Relaxed structures: In0.75Ga0.25As/In0.5Ga0.5As on InP(001)

Each layer is strained to the substrate's lattice, and an alloy is one quasirandom cell.

A superlattice of the two layers (As48Ga17In31), relaxed in r2SCAN:
96
Lattice="8.3226 0 0 0 8.3226 0 0 0 35.7762" pbc="T T T"
In 4.174 8.3 0.728
Ga 4.178 4.183 0.765
In 8.312 4.185 0.773
In 8.309 8.295 0.763
As 2.196 4.197 2.219
As 6.132 4.17 2.239
As 2.102 8.289 2.296
As 6.221 8.314 2.316
In 2.149 2.1 3.798
In 6.179 2.1 3.829
In 2.153 6.223 3.884
In 6.181 6.222 3.855
As 0.008 2.091 5.277
As 8.31 6.235 5.34
As 4.157 2.081 5.491
As 4.189 6.242 5.553
Ga 4.176 0.025 6.888
In 8.298 0.027 6.867
Ga 4.179 4.138 6.881
In 8.3 4.138 6.864
As 2.18 0.002 8.295
As 2.174 4.159 8.271
As 6.133 0.099 8.384
As 6.144 4.066 8.36
In 2.13 2.094 9.846
Ga 6.178 2.098 9.84
In 2.143 6.228 9.844
In 6.187 6.231 9.844
As 8.219 2.08 11.223
As 0.005 6.248 11.325
As 4.254 2.165 11.384
As 4.164 6.154 11.486
In 8.309 4.134 12.845
In 4.178 0.026 12.906
In 8.304 0.032 12.857
Ga 4.183 4.134 12.866
As 2.186 4.119 14.299
As 6.142 4.149 14.327
As 2.066 0.031 14.432
As 6.256 0.008 14.461
In 2.118 6.197 15.903
In 6.211 6.198 15.941
In 2.119 2.119 15.993
In 6.21 2.122 15.971
As 0.012 6.132 17.447
As 8.31 2.192 17.508
As 4.182 2.079 17.614
As 4.154 6.24 17.552
Ga 4.172 4.183 18.928
Ga 8.306 4.187 18.919
Ga 4.177 8.297 18.941
In 8.305 8.303 18.931
As 2.077 4.165 20.24
As 6.239 4.244 20.311
As 2.187 0.002 20.351
As 6.135 8.229 20.423
Ga 6.201 6.199 21.819
In 2.125 2.123 21.862
In 6.207 2.113 21.857
In 2.114 6.206 21.859
As 8.203 6.239 23.234
As 0.003 2.075 23.365
As 4.277 6.135 23.354
As 4.168 2.191 23.485
Ga 4.207 4.204 24.875
In 8.285 4.199 24.864
In 4.202 8.286 24.871
In 8.276 8.276 24.869
As 2.187 4.27 26.271
As 6.142 4.166 26.39
As 2.078 8.212 26.382
As 6.239 0.005 26.502
In 2.114 2.113 27.779
Ga 6.203 2.118 27.802
Ga 2.12 6.206 27.772
Ga 6.211 6.214 27.787
As 0.003 6.143 29.08
As 8.217 2.184 29.19
As 4.166 6.241 29.188
As 4.264 2.077 29.3
Ga 4.194 4.196 30.592
Ga 8.283 4.203 30.573
Ga 4.202 8.283 30.611
In 8.287 8.288 30.6
As 2.073 4.169 31.867
As 2.188 -0.001 31.989
As 6.242 4.271 31.995
As 6.137 8.208 32.118
In 2.12 2.128 33.491
In 6.212 2.118 33.506
In 2.11 6.201 33.503
Ga 6.203 6.196 33.533
As 8.229 6.236 34.925
As 0.011 2.081 35.013
As 4.246 6.125 35.028
As 4.16 2.198 35.113
